Relaxed structures from a DFT study of the gas-phase reaction Mo(MeCp)(CO)(NO) + B(OH)(OSiH3)2 → MoH(OB(OSiH3)2)(MeCp)(CO)(NO); second reactant: a molecular model of boron's hydroxyl, surface modeled: silica

They can include metastable forms and fragments. Learned potentials proposed many of the starting structures.

A free molecule (1 B, 7 C, 14 H, 1 Mo, 1 N, 5 O and 2 Si atoms, singlet), relaxed in ωB97X-D3(BJ):
31
pbc="F F F"
Mo -1.018 -1.416 0.178
C 0.153 1.548 1.603
H 1.104 1.028 1.78
H 0.234 2.126 0.673
H -0.013 2.257 2.43
C -0.985 0.577 1.542
C -1.131 -0.585 2.354
H -0.429 -0.919 3.117
C -2.371 -1.209 2.016
H -2.783 -2.108 2.473
C -2.974 -0.443 0.98
H -3.941 -0.639 0.52
C -2.109 0.652 0.677
H -2.281 1.421 -0.075
C -0.991 -1.687 -1.88
O -1.029 -1.887 -2.995
H -2.371 -2.038 -0.62
N -0.597 -3.082 0.592
O -0.453 -4.154 1.027
O 0.885 -0.749 -0.208
B 1.231 0.252 -1.02
O 0.312 0.899 -1.84
Si 0.653 2.16 -2.853
H -0.624 2.509 -3.526
H 1.131 3.338 -2.083
H 1.661 1.784 -3.874
O 2.541 0.709 -1.077
Si 3.76 0.046 -0.175
H 3.952 -1.39 -0.495
H 4.992 0.799 -0.518
H 3.49 0.201 1.278

The reactants' complex (1 B, 7 C, 14 H, 1 Mo, 1 N, 5 O and 2 Si atoms, singlet), relaxed in ωB97X-D3(BJ):
31
pbc="F F F"
Mo -0.132 -1.46 0.949
C -0.708 1.62 2.441
H 0.164 1.479 3.094
H -0.393 2.188 1.554
H -1.454 2.219 2.989
C -1.309 0.303 2.043
C -1.967 0.022 0.818
H -2.063 0.72 -0.012
C -2.455 -1.326 0.865
H -3.021 -1.829 0.082
C -2.105 -1.871 2.128
H -2.331 -2.879 2.476
C -1.382 -0.879 2.851
H -0.983 -0.98 3.86
C 0.006 -1.714 -1.014
O 0.015 -1.899 -2.144
N 0.711 -3.021 1.133
O 1.228 -4.057 1.26
O -0.263 2.163 -1.178
H -0.758 2.821 -1.68
B 0.691 1.557 -1.971
O 0.777 1.899 -3.298
Si 1.844 1.234 -4.383
H 1.564 1.883 -5.686
H 1.634 -0.229 -4.495
H 3.243 1.517 -3.977
O 1.529 0.628 -1.449
Si 1.742 0.031 0.11
H 1.943 1.271 0.91
H 1.204 -0.713 1.697
H 3.029 -0.698 0.025
